Relaxed structures from a DFT study of Hf(NEt2)4 adsorbed on bare W(110)

They can include metastable forms and reference structures, such as a clean host or a free molecule. Learned potentials proposed many of the starting structures, and made any amorphous part.

A slab (C16H40HfN4W84), relaxed in r2SCAN+rVV10 with the first 42 atoms held:
145
Lattice="12.9382 0 0 -5.9863 11.47 0 0 0 31" pbc="T T F"
W 3.862 0.273 5
W 11.586 0.819 5
W 6.373 1.365 5
W 1.159 1.912 5
W 8.883 2.458 5
W 3.669 3.004 5
W -1.545 3.55 5
W 6.179 4.096 5
W 0.966 4.643 5
W 8.69 5.189 5
W 3.476 5.735 5
W -1.738 6.281 5
W 5.986 6.827 5
W 0.772 7.374 5
W 8.497 7.92 5
W 3.283 8.466 5
W -1.931 9.012 5
W 5.793 9.558 5
W 0.579 10.104 5
W -4.635 10.651 5
W 3.09 11.197 5
W 0 0 7.235
W 7.724 0.546 7.235
W 2.51 1.092 7.235
W 10.235 1.639 7.235
W 5.021 2.185 7.235
W -0.193 2.731 7.235
W 7.531 3.277 7.235
W 2.317 3.823 7.235
W 10.042 4.37 7.235
W 4.828 4.916 7.235
W -0.386 5.462 7.235
W 7.338 6.008 7.235
W 2.124 6.554 7.235
W -3.09 7.101 7.235
W 4.635 7.647 7.235
W -0.579 8.193 7.235
W 7.145 8.739 7.235
W 1.931 9.285 7.235
W -3.283 9.832 7.235
W 4.441 10.378 7.235
W -0.772 10.924 7.235
W 3.86 0.275 9.465
W 11.574 0.806 9.496
W 6.376 1.356 9.476
W 1.159 1.911 9.471
W 8.88 2.439 9.495
W 3.67 3.008 9.464
W -1.551 3.537 9.483
W 6.183 4.095 9.46
W 0.967 4.643 9.464
W 8.692 5.189 9.47
W 3.478 5.741 9.466
W -1.741 6.277 9.469
W 5.987 6.827 9.465
W 0.773 7.377 9.46
W 8.498 7.918 9.465
W 3.286 8.489 9.483
W -1.929 9.012 9.466
W 5.785 9.56 9.469
W 0.592 10.118 9.491
W -4.638 10.65 9.459
W 3.097 11.217 9.504
W 2.515 1.09 11.617
W 4.998 2.191 11.606
W -0.148 2.743 11.641
W 7.513 3.3 11.585
W 2.34 3.838 11.625
W 4.824 4.922 11.625
W -0.374 5.481 11.616
W 7.335 6.007 11.623
W 2.118 6.544 11.62
W -3.085 7.113 11.639
W 4.635 7.621 11.622
W -0.583 8.18 11.618
W 7.152 8.719 11.598
W 1.933 9.291 11.634
W -3.295 9.817 11.611
W -0.805 10.917 11.644
W -5.958 11.467 11.606
W 10.06 4.404 11.651
W 7.687 0.553 11.802
W 10.259 1.637 11.789
W 4.452 10.37 11.801
H 10.528 4.263 13.65
H 0.419 2.513 13.702
H -1.043 10.287 13.682
H 5.607 1.944 13.779
H 4.709 7.854 13.784
H 7.141 2.793 13.948
H 8.864 3.615 13.942
H 6.672 9.227 13.938
H 6.543 10.986 13.869
H 2.227 8.492 13.974
N 4.704 9.973 14.096
N 7.261 0.707 14.168
N 10.397 2.206 14.162
Hf 9.399 0.307 14.345
C 9.892 3.573 14.303
C 6.549 1.974 14.383
H -0.382 3.958 14.439
C 6.152 10.096 14.394
C 4.331 8.611 14.528
H 4.515 0.307 14.6
C -0.13 2.91 14.589
C -0.873 10.869 14.622
H 1.118 10.154 14.673
C 2.886 8.326 14.839
H 11.95 0.997 14.882
C 0.598 11.085 14.907
C 11.631 2.036 14.96
H 2.777 7.267 15.087
H 0.641 2.856 15.365
H 4.921 8.343 15.412
H -1.3 10.193 15.369
H 9.544 5.293 15.489
H 5.42 3.259 15.629
C 9.957 4.294 15.649
H 2.525 8.92 15.678
C 6.099 2.415 15.774
C 6.614 10.188 15.847
H -5.245 10.36 15.834
H 11.382 2.197 16.013
H -1.963 4.415 16.02
H 0.73 11.258 15.981
H 5.55 1.636 16.304
N 9.432 0.022 16.436
H 8.747 1.972 16.373
H 6.918 2.752 16.406
H 9.365 3.804 16.42
H 6.438 9.267 16.403
H 6.132 11.007 16.38
H 4.156 9.582 16.817
C 8.879 1.183 17.12
C 3.744 10.421 17.372
H 7.868 0.982 17.507
H 1.717 9.64 17.547
H 10.75 1.919 17.968
H 4.538 10.723 18.073
C 2.549 9.931 18.192
C 9.716 1.745 18.27
H 9.294 2.693 18.612
H 2.837 9.062 18.788
H 2.183 10.694 18.881
H 9.728 1.067 19.125

A slab (C16H40HfN4W84), relaxed in r2SCAN+rVV10 with the first 42 atoms held:
145
Lattice="12.9382 0 0 -5.9863 11.47 0 0 0 31" pbc="T T F"
W 3.862 0.273 5
W 11.586 0.819 5
W 6.373 1.365 5
W 1.159 1.912 5
W 8.883 2.458 5
W 3.669 3.004 5
W -1.545 3.55 5
W 6.179 4.096 5
W 0.966 4.643 5
W 8.69 5.189 5
W 3.476 5.735 5
W -1.738 6.281 5
W 5.986 6.827 5
W 0.772 7.374 5
W 8.497 7.92 5
W 3.283 8.466 5
W -1.931 9.012 5
W 5.793 9.558 5
W 0.579 10.104 5
W -4.635 10.651 5
W 3.09 11.197 5
W 0 0 7.235
W 7.724 0.546 7.235
W 2.51 1.092 7.235
W 10.235 1.639 7.235
W 5.021 2.185 7.235
W -0.193 2.731 7.235
W 7.531 3.277 7.235
W 2.317 3.823 7.235
W 10.042 4.37 7.235
W 4.828 4.916 7.235
W -0.386 5.462 7.235
W 7.338 6.008 7.235
W 2.124 6.554 7.235
W -3.09 7.101 7.235
W 4.635 7.647 7.235
W -0.579 8.193 7.235
W 7.145 8.739 7.235
W 1.931 9.285 7.235
W -3.283 9.832 7.235
W 4.441 10.378 7.235
W -0.772 10.924 7.235
W 3.867 0.277 9.466
W 11.571 0.804 9.512
W 6.376 1.368 9.463
W 1.151 1.896 9.483
W 8.886 2.454 9.471
W 3.667 3.003 9.471
W -1.549 3.532 9.478
W 6.177 4.096 9.471
W 0.965 4.64 9.456
W 8.69 5.186 9.468
W 3.476 5.738 9.469
W -1.738 6.281 9.461
W 5.979 6.825 9.474
W 0.773 7.374 9.463
W 8.492 7.916 9.458
W 3.294 8.482 9.489
W -1.934 9.01 9.463
W 5.794 9.575 9.487
W 0.58 10.105 9.466
W -4.638 10.655 9.468
W 3.102 11.212 9.496
W 7.715 0.557 11.604
W 2.532 1.111 11.648
W 5.021 2.195 11.629
W -0.196 2.751 11.617
W 7.531 3.277 11.63
W 2.329 3.84 11.622
W 10.021 4.411 11.591
W 4.824 4.902 11.646
W -0.397 5.495 11.619
W 7.34 6.002 11.624
W 2.104 6.532 11.616
W -3.089 7.096 11.641
W 4.622 7.615 11.644
W -0.604 8.183 11.624
W 7.167 8.707 11.6
W 1.884 9.28 11.636
W -3.246 9.803 11.576
W -0.773 10.932 11.616
W -5.955 11.417 11.739
W 10.226 1.653 11.816
W 4.423 10.39 11.825
H -0.756 3.577 13.455
H 1.679 1.593 13.627
H 1.245 9.528 13.651
H 4.017 7.817 13.84
H 7.485 9.273 13.757
H 7.564 3.113 13.929
H 2.659 0.15 14.025
H 5.684 8.405 13.97
N 4.241 9.915 14.047
N 10.595 2.275 14.076
N -5.427 11.369 14.106
C 1.766 0.719 14.319
H -0.23 2.096 14.327
C -1.013 2.878 14.32
Hf 11.405 0.28 14.359
H 9.628 4.117 14.412
C 4.682 8.55 14.375
H 2.691 11.237 14.51
H 2.079 8.239 14.599
C 1.823 9.296 14.577
H -3.165 9.595 14.557
C 7.632 9.972 14.609
H 7.989 1.568 14.661
C 8.131 2.643 14.751
C 9.578 3.084 14.797
C 3 10.222 14.793
C -4.007 9.525 15.254
H 1.064 9.477 15.346
H 6.805 9.755 15.3
C -0.768 3.749 15.546
H 0.287 4.032 15.537
H -1.352 4.668 15.508
H -4.113 8.467 15.504
H 2.834 2.064 15.581
C 2.012 1.35 15.685
H 7.623 2.983 15.659
H 9.877 3.133 15.846
C 4.688 8.137 15.844
H 5.19 7.171 15.926
H 3.237 10.229 15.859
H 1.135 1.892 16.037
H -3.762 10.072 16.164
H 3.684 8.026 16.257
H 2.291 0.626 16.449
H 9.357 0.971 16.438
N 11.339 0.319 16.471
H -0.98 3.216 16.474
H 5.228 8.863 16.456
H -5.655 11.114 16.832
C 10.142 0.778 17.174
C 6.397 11.381 17.405
H 10.324 1.749 17.663
H 3.456 10.286 17.834
H 6.102 10.466 17.945
H 0.15 1.894 17.968
C 3.599 11.293 18.232
C -0.151 0.959 18.442
H 8.619 0.188 18.587
H 0.696 0.591 19.026
H 11.981 1.183 19.141
H 4.257 11.211 19.097

A slab (C16H40HfN4W84), relaxed in r2SCAN+rVV10 with the first 42 atoms held:
145
Lattice="12.9382 0 0 -5.9863 11.47 0 0 0 31" pbc="T T F"
W 3.862 0.273 5
W 11.586 0.819 5
W 6.373 1.365 5
W 1.159 1.912 5
W 8.883 2.458 5
W 3.669 3.004 5
W -1.545 3.55 5
W 6.179 4.096 5
W 0.966 4.643 5
W 8.69 5.189 5
W 3.476 5.735 5
W -1.738 6.281 5
W 5.986 6.827 5
W 0.772 7.374 5
W 8.497 7.92 5
W 3.283 8.466 5
W -1.931 9.012 5
W 5.793 9.558 5
W 0.579 10.104 5
W -4.635 10.651 5
W 3.09 11.197 5
W 0 0 7.235
W 7.724 0.546 7.235
W 2.51 1.092 7.235
W 10.235 1.639 7.235
W 5.021 2.185 7.235
W -0.193 2.731 7.235
W 7.531 3.277 7.235
W 2.317 3.823 7.235
W 10.042 4.37 7.235
W 4.828 4.916 7.235
W -0.386 5.462 7.235
W 7.338 6.008 7.235
W 2.124 6.554 7.235
W -3.09 7.101 7.235
W 4.635 7.647 7.235
W -0.579 8.193 7.235
W 7.145 8.739 7.235
W 1.931 9.285 7.235
W -3.283 9.832 7.235
W 4.441 10.378 7.235
W -0.772 10.924 7.235
W 3.096 11.19 9.447
W 3.863 0.276 9.472
W 11.588 0.821 9.469
W 6.374 1.37 9.492
W 1.155 1.913 9.469
W 8.882 2.459 9.478
W 3.666 3.007 9.451
W -1.546 3.552 9.469
W 6.178 4.093 9.476
W 0.963 4.645 9.466
W 8.673 5.165 9.496
W 3.475 5.737 9.471
W -1.741 6.286 9.464
W 5.99 6.827 9.478
W 0.771 7.375 9.469
W 8.501 7.921 9.47
W 3.286 8.463 9.468
W -1.918 9.036 9.491
W 5.796 9.557 9.471
W 0.581 10.103 9.476
W -4.637 10.649 9.471
W -0.003 0.004 11.633
W 7.75 0.54 11.616
W 2.498 1.103 11.607
W 10.238 1.64 11.619
W 4.991 2.192 11.626
W -0.194 2.731 11.625
W 2.319 3.824 11.612
W 10.051 4.382 11.636
W 4.829 4.916 11.62
W -0.373 5.463 11.625
W 7.328 6.029 11.629
W 2.132 6.543 11.623
W -3.106 7.112 11.619
W 4.638 7.643 11.635
W -0.593 8.168 11.635
W 7.139 8.744 11.645
W 1.934 9.28 11.627
W -3.302 9.83 11.644
W 4.44 10.384 11.608
W -0.726 10.96 11.829
W 7.506 3.221 11.898
H 9.776 4.955 13.675
H -0.783 8.442 13.709
H -2.927 10.021 13.65
H 1.728 9.631 13.84
N -0.876 10.573 14.018
N 7.597 3.336 14.071
H 9.409 2.315 14.208
H 4.258 3.576 14.211
H 5.96 4.633 14.249
H 7.505 5.451 14.227
H 3.336 11.411 14.215
H 3.35 0.181 14.314
Hf 6.427 1.26 14.338
C -0.359 9.248 14.398
C -2.299 10.619 14.391
H 2.254 2.113 14.625
C 9.875 4.364 14.617
C 6.976 4.563 14.632
H 1.392 8.024 14.565
C 1.122 9.08 14.587
C 8.939 3.172 14.693
H -2.025 4.05 14.722
H 2.003 3.825 14.929
C 4.038 3.209 15.22
C 2.541 2.94 15.283
H -0.817 8.931 15.34
C 3.198 11.371 15.302
H 9.663 5.128 15.37
N 4.903 2.058 15.469
H 1.421 9.512 15.54
H 3.16 10.3 15.544
H 5.315 11.407 15.526
N 7.904 0.554 15.606
H -2.861 8.897 15.616
H 8.812 2.906 15.747
C -2.767 9.981 15.704
H 10.588 1.515 15.829
H 4.28 4.03 15.912
H -3.761 10.374 15.928
C 10.444 0.445 15.975
C 6.947 4.669 16.152
H 2.186 2.717 16.292
H 6.353 5.542 16.43
H -2.109 10.209 16.542
H 3.507 0.945 16.577
H 6.481 3.784 16.584
H 7.938 4.791 16.591
C 4.522 1.345 16.686
H 5.167 0.466 16.796
H 10.466 0.241 17.047
C 7.758 0.83 17.033
H 6.911 1.499 17.179
H 8.629 1.396 17.394
H 0.706 10.499 17.615
H 2.455 10.391 17.822
H 3.857 2.998 17.935
C 1.597 11.061 17.906
C 4.56 2.165 17.976
H 5.549 2.579 18.18
H 4.278 1.533 18.821
H 1.494 11.342 18.957

A slab (C16H40HfN4W84), relaxed in r2SCAN+rVV10 with the first 42 atoms held:
145
Lattice="12.9382 0 0 -5.9863 11.47 0 0 0 31" pbc="T T F"
W 3.862 0.273 5
W 11.586 0.819 5
W 6.373 1.365 5
W 1.159 1.912 5
W 8.883 2.458 5
W 3.669 3.004 5
W -1.545 3.55 5
W 6.179 4.096 5
W 0.966 4.643 5
W 8.69 5.189 5
W 3.476 5.735 5
W -1.738 6.281 5
W 5.986 6.827 5
W 0.772 7.374 5
W 8.497 7.92 5
W 3.283 8.466 5
W -1.931 9.012 5
W 5.793 9.558 5
W 0.579 10.104 5
W -4.635 10.651 5
W 3.09 11.197 5
W 0 0 7.235
W 7.724 0.546 7.235
W 2.51 1.092 7.235
W 10.235 1.639 7.235
W 5.021 2.185 7.235
W -0.193 2.731 7.235
W 7.531 3.277 7.235
W 2.317 3.823 7.235
W 10.042 4.37 7.235
W 4.828 4.916 7.235
W -0.386 5.462 7.235
W 7.338 6.008 7.235
W 2.124 6.554 7.235
W -3.09 7.101 7.235
W 4.635 7.647 7.235
W -0.579 8.193 7.235
W 7.145 8.739 7.235
W 1.931 9.285 7.235
W -3.283 9.832 7.235
W 4.441 10.378 7.235
W -0.772 10.924 7.235
W 3.662 3.009 9.44
W 3.861 0.273 9.47
W 11.588 0.816 9.464
W 6.373 1.367 9.486
W 1.152 1.911 9.469
W 8.883 2.455 9.475
W -1.546 3.549 9.476
W 6.18 4.097 9.471
W 0.961 4.644 9.466
W 8.674 5.164 9.499
W 3.475 5.738 9.467
W -1.745 6.279 9.461
W 5.99 6.831 9.476
W 0.773 7.382 9.47
W 8.5 7.916 9.475
W 3.289 8.466 9.47
W -1.919 9.035 9.489
W 5.798 9.556 9.47
W 0.585 10.111 9.476
W -4.631 10.647 9.476
W 3.092 11.186 9.457
W 7.745 0.56 11.633
W 2.498 1.093 11.614
W 10.239 1.625 11.618
W 4.981 2.206 11.589
W -0.189 2.725 11.624
W 2.313 3.83 11.608
W 4.81 4.92 11.602
W -0.368 5.465 11.629
W 2.129 6.545 11.619
W -3.091 7.107 11.625
W 4.639 7.648 11.63
W -0.592 8.163 11.594
W 7.146 8.738 11.644
W 4.442 10.384 11.611
W -5.985 11.468 11.634
W 10.065 4.368 11.652
W 7.338 6.026 11.651
W 1.926 9.29 11.672
W -3.289 9.821 11.651
W -0.723 10.961 11.843
W 7.499 3.222 11.867
H 1.531 8.521 13.548
H 10.533 3.975 13.663
H 7.387 5.607 13.728
H 2.964 1.776 13.866
H -2.638 9.689 13.902
N 7.495 3.481 14.028
H 1.93 10.264 14.02
N -0.787 10.721 14.014
H 5.855 4.773 14.129
H -2.758 11.436 14.191
Hf 6.139 1.446 14.338
H 9.514 5.33 14.32
H -0.622 8.642 14.313
C 1.399 9.353 14.301
H 2.846 3.409 14.415
C 6.92 4.792 14.373
H 9.149 2.311 14.503
C 9.862 4.314 14.496
C -2.192 10.553 14.469
C -0.067 9.56 14.604
C 3.072 2.387 14.776
C 8.766 3.298 14.762
H 9.135 0.371 14.884
N 4.46 2.295 15.201
H 1.924 8.925 15.158
H 1.041 1.961 15.277
H 10.576 4.344 15.326
H 4.417 5.025 15.568
H -0.161 9.634 15.688
C 2.011 1.959 15.779
H 8.537 3.284 15.83
C 7.131 5.356 15.779
C 8.732 0.284 15.899
N 7.348 0.762 15.895
H 6.534 6.265 15.862
C -2.445 10.244 15.943
H 8.169 5.623 15.967
H -3.523 10.28 16.111
H 2.763 10.679 16.119
H 2.199 0.956 16.158
H -2.108 9.249 16.234
C 4.665 3.042 16.448
H 3.022 4.473 16.477
C 4.111 4.466 16.452
H 1.947 2.635 16.634
H 6.811 4.667 16.558
H -1.973 10.984 16.594
H 9.817 2.015 16.71
H 5.739 3.069 16.659
H 10.676 0.479 16.781
C 9.695 0.948 16.885
H 5.671 0.876 17.132
C 6.742 0.687 17.23
H 4.217 2.497 17.294
H 4.466 4.997 17.337
H 0.543 9.99 17.412
H 9.376 0.815 17.92
H 7.131 1.494 17.872
C 0.924 10.838 17.983
H 1.964 10.63 18.233
H 0.363 10.888 18.919

The free adsorbate (C16H40HfN4), relaxed in r2SCAN+rVV10:
61
C16H40HfN4
Hf -0.054 0.036 -0.199
C 1.973 1.069 2.988
C 1.075 -0.136 2.715
N -0.056 0.164 1.848
C -1.178 0.797 2.527
C -1.953 -0.131 3.461
H 2.425 1.42 2.057
H 1.407 1.897 3.421
H 2.777 0.814 3.683
H 1.676 -0.923 2.249
H 0.729 -0.556 3.668
H -0.851 1.682 3.096
H -1.867 1.184 1.763
H -2.307 -1.012 2.922
H -1.334 -0.474 4.291
H -2.815 0.387 3.888
C -2.648 1.508 -2.226
C -1.583 2.485 -1.774
N -0.577 1.859 -0.945
C 0.463 2.784 -0.505
C 0.01 3.858 0.48
H -3.376 2.004 -2.87
H -3.177 1.096 -1.365
H -2.21 0.671 -2.774
H -1.102 2.943 -2.655
H -2.073 3.311 -1.237
H 0.943 3.257 -1.378
H 1.265 2.203 -0.018
H -0.446 3.396 1.357
H -0.718 4.535 0.031
H 0.861 4.458 0.809
C 3.82 1.049 -1.238
C 2.669 0.241 -1.838
N 1.81 -0.428 -0.873
C 2.183 -1.792 -0.532
C 3.525 -1.969 0.175
H 3.436 1.817 -0.565
H 4.508 0.424 -0.669
H 4.387 1.546 -2.029
H 3.071 -0.501 -2.545
H 2.052 0.924 -2.434
H 2.177 -2.429 -1.434
H 1.394 -2.205 0.119
H 3.639 -3 0.516
H 4.355 -1.751 -0.498
H 3.603 -1.305 1.038
C -0.899 -3.782 -1.482
C -1.057 -2.319 -1.89
N -1.363 -1.414 -0.791
C -2.581 -1.729 -0.055
C -3.829 -1.894 -0.919
H -1.833 -4.198 -1.101
H -0.143 -3.888 -0.702
H -0.594 -4.386 -2.34
H -0.126 -1.977 -2.357
H -1.824 -2.249 -2.676
H -2.757 -0.917 0.66
H -2.453 -2.636 0.556
H -4.709 -2.011 -0.284
H -3.765 -2.778 -1.555
H -3.981 -1.028 -1.563

A slab (C16H40HfN4W84), relaxed in rev-vdW-DF2 with the first 42 atoms held:
145
Lattice="12.9809 0 0 -6.0061 11.5079 0 0 0 31.1023" pbc="T T F"
W 3.875 0.274 5.016
W 11.624 0.822 5.016
W 6.394 1.369 5.016
W 1.163 1.918 5.016
W 8.912 2.466 5.016
W 3.681 3.014 5.016
W -1.55 3.562 5.016
W 6.199 4.109 5.016
W 0.969 4.658 5.016
W 8.719 5.206 5.016
W 3.487 5.754 5.016
W -1.744 6.302 5.016
W 6.006 6.849 5.016
W 0.774 7.398 5.016
W 8.525 7.946 5.016
W 3.294 8.494 5.016
W -1.937 9.042 5.016
W 5.812 9.589 5.016
W 0.581 10.137 5.016
W -4.65 10.686 5.016
W 3.1 11.234 5.016
W 0 0 7.259
W 7.75 0.548 7.259
W 2.518 1.096 7.259
W 10.269 1.644 7.259
W 5.038 2.192 7.259
W -0.194 2.74 7.259
W 7.556 3.288 7.259
W 2.325 3.836 7.259
W 10.075 4.384 7.259
W 4.844 4.932 7.259
W -0.387 5.48 7.259
W 7.362 6.028 7.259
W 2.131 6.576 7.259
W -3.1 7.124 7.259
W 4.65 7.672 7.259
W -0.581 8.22 7.259
W 7.169 8.768 7.259
W 1.937 9.316 7.259
W -3.294 9.864 7.259
W 4.456 10.412 7.259
W -0.775 10.96 7.259
W 3.879 0.277 9.494
W 11.607 0.806 9.545
W 6.396 1.371 9.491
W 1.152 1.903 9.514
W 8.917 2.462 9.501
W 3.678 3.013 9.499
W -1.555 3.542 9.508
W 6.198 4.11 9.498
W 0.968 4.656 9.486
W 8.718 5.205 9.496
W 3.488 5.757 9.498
W -1.744 6.301 9.491
W 5.998 6.849 9.503
W 0.776 7.398 9.492
W 8.52 7.941 9.487
W 3.306 8.512 9.519
W -1.939 9.04 9.491
W 5.813 9.61 9.52
W 0.582 10.139 9.495
W -4.655 10.691 9.499
W 3.115 11.25 9.53
W 7.737 0.561 11.642
W -0.197 2.756 11.648
W 10.048 4.423 11.629
W 7.192 8.733 11.636
W -3.255 9.834 11.611
W 2.541 1.115 11.677
W 5.039 2.202 11.662
W 7.549 3.293 11.654
W 2.335 3.853 11.657
W 4.841 4.917 11.682
W -0.399 5.513 11.653
W 7.364 6.021 11.663
W 2.112 6.556 11.65
W -3.1 7.12 11.675
W 4.64 7.639 11.674
W -0.607 8.213 11.66
W 1.893 9.312 11.661
W -0.776 10.967 11.653
W 7.002 11.452 11.787
W 10.264 1.65 11.863
W 4.442 10.428 11.874
H -0.808 3.585 13.543
H 1.658 1.639 13.644
H 1.258 9.49 13.726
H 7.539 9.314 13.798
H 7.735 2.257 13.879
H 4.023 7.855 13.919
H 2.688 0.197 14.002
H 5.7 8.451 14.02
N 4.248 9.963 14.103
N -5.42 11.42 14.146
N 10.603 2.255 14.176
C 1.785 0.756 14.332
Hf 11.462 0.282 14.427
H -0.254 2.134 14.447
C -1.063 2.904 14.424
H 9.495 4.044 14.37
C 4.696 8.598 14.445
H -3.118 9.666 14.538
H 2.679 11.298 14.512
C 1.823 9.345 14.684
C 7.708 10.02 14.653
H 2.083 8.284 14.787
C 3 10.292 14.843
C 8.129 2.488 14.891
C 9.536 3.046 14.856
H 7.463 3.24 15.341
C -3.948 9.584 15.263
H 1.053 9.586 15.437
H 6.896 9.797 15.372
H 8.033 1.56 15.473
H -4.033 8.515 15.514
H 2.91 2.102 15.556
H -1.459 4.704 15.599
C 2.08 1.39 15.693
C -0.851 3.791 15.65
H 0.205 4.101 15.653
H 9.845 3.219 15.899
C 4.73 8.2 15.922
H 3.243 10.345 15.917
H 5.217 7.216 16.002
H 1.215 1.946 16.076
H -3.679 10.133 16.175
H 3.728 8.113 16.367
H 2.385 0.661 16.455
H 5.306 8.924 16.519
N 11.483 0.295 16.554
H 9.507 0.983 16.575
H -1.061 3.259 16.59
H -5.546 11.149 16.87
C 10.306 0.761 17.295
C 6.551 11.401 17.466
H 10.516 1.727 17.802
H 3.532 10.308 17.919
H 0.252 1.897 18.035
H 6.279 10.469 18.008
C 3.739 11.301 18.346
C -0.01 0.939 18.508
H 8.803 0.194 18.75
H 0.874 0.582 19.058
H 12.181 1.134 19.247
H 4.427 11.16 19.191

A slab (C16H40HfN4W84), relaxed in vdW-DF2 with the first 42 atoms held:
145
Lattice="13.2824 0 0 -6.1456 11.7751 0 0 0 31.8246" pbc="T T F"
W 3.965 0.28 5.133
W 11.894 0.841 5.133
W 6.543 1.401 5.133
W 1.19 1.963 5.133
W 9.119 2.523 5.133
W 3.767 3.084 5.133
W -1.586 3.644 5.133
W 6.343 4.205 5.133
W 0.992 4.766 5.133
W 8.921 5.327 5.133
W 3.568 5.888 5.133
W -1.784 6.448 5.133
W 6.145 7.009 5.133
W 0.792 7.57 5.133
W 8.723 8.131 5.133
W 3.37 8.691 5.133
W -1.982 9.252 5.133
W 5.947 9.812 5.133
W 0.594 10.373 5.133
W -4.758 10.934 5.133
W 3.172 11.495 5.133
W 0 0 7.427
W 7.929 0.56 7.427
W 2.577 1.121 7.427
W 10.507 1.683 7.427
W 5.155 2.243 7.427
W -0.198 2.804 7.427
W 7.731 3.364 7.427
W 2.379 3.925 7.427
W 10.309 4.486 7.427
W 4.956 5.047 7.427
W -0.396 5.607 7.427
W 7.533 6.168 7.427
W 2.181 6.728 7.427
W -3.172 7.29 7.427
W 4.758 7.85 7.427
W -0.594 8.411 7.427
W 7.335 8.972 7.427
W 1.982 9.532 7.427
W -3.37 10.094 7.427
W 4.559 10.654 7.427
W -0.792 11.215 7.427
W 3.966 0.281 9.724
W 6.544 1.4 9.722
W 1.186 1.96 9.722
W 9.123 2.522 9.723
W 3.768 3.086 9.724
W -1.586 3.639 9.724
W 6.345 4.205 9.725
W 0.991 4.766 9.721
W 8.921 5.327 9.724
W 3.567 5.888 9.72
W -1.784 6.448 9.725
W 6.142 7.009 9.725
W 0.793 7.567 9.717
W 8.719 8.128 9.721
W 3.385 8.714 9.745
W -1.984 9.251 9.724
W 5.946 9.823 9.744
W 0.595 10.374 9.723
W -4.761 10.935 9.718
W 3.181 11.499 9.746
W 11.879 0.817 9.761
W 7.924 0.568 11.933
W 2.586 1.124 11.927
W 5.157 2.248 11.95
W -0.193 2.809 11.919
W 7.731 3.364 11.933
W 2.388 3.929 11.943
W 10.305 4.492 11.931
W -0.401 5.617 11.945
W 7.541 6.165 11.941
W 2.174 6.713 11.929
W 4.764 7.823 11.925
W -0.614 8.407 11.94
W 7.346 8.964 11.925
W 1.958 9.533 11.917
W -3.368 10.087 11.93
W -0.798 11.222 11.937
W 10.508 1.668 11.989
W 4.958 5.034 11.951
W -3.171 7.287 11.954
W 7.125 11.766 11.971
W 4.573 10.675 12.22
H 1.84 9.14 14.31
H 4.229 8.248 14.525
H -4.667 10.142 14.483
H 5.884 8.813 14.589
H 8.258 1.789 14.732
H 1.452 1.885 14.731
N 4.455 10.357 14.712
H -1.271 3.943 14.822
H 2.695 11.513 14.793
H 2.613 0.593 14.851
C 4.902 8.952 15.042
H 9.688 3.824 15.094
H -0.237 2.63 15.295
C 2.023 9.548 15.313
C 3.092 10.652 15.325
C 1.76 1.053 15.369
N 0.651 0.067 15.451
N 10.983 2.229 15.544
C -5.008 10.435 15.492
Hf 11.836 0.312 15.552
C -1.144 3.17 15.594
C 8.407 2.22 15.724
H 7.426 9.778 15.71
H 1.075 9.973 15.654
C 9.731 2.985 15.809
H 7.588 2.924 15.896
H 2.271 8.698 15.951
H -2.935 10.601 16.188
H -3.665 9.013 16.393
H 3.227 10.944 16.374
H 8.323 1.426 16.468
H 3.038 2.367 16.522
H 5.139 7.428 16.536
C 4.988 8.512 16.521
C -3.857 10.087 16.465
C 2.245 1.636 16.714
H 9.793 3.442 16.807
H 0.077 4.387 16.907
C -0.873 3.848 16.958
H 5.827 8.971 17.04
H 4.085 8.732 17.09
H 1.432 2.147 17.233
H -1.649 4.573 17.21
H 2.641 0.869 17.38
H -4.088 10.328 17.504
N 5.476 11.752 17.622
H 9.874 1.136 17.734
H -0.812 3.111 17.762
H 7.189 10.571 17.853
C 10.527 0.597 18.415
C 6.442 11.035 18.489
H 3.096 10.603 18.601
H 0.522 0.99 19.048
H 5.943 10.212 19.02
H 10.936 1.356 19.097
C 3.518 11.387 19.237
C 0.035 0.14 19.53
H 8.836 0.153 19.704
H 4.086 10.903 20.034
H -5.344 11.323 20.036
H 12.639 0.522 20.296
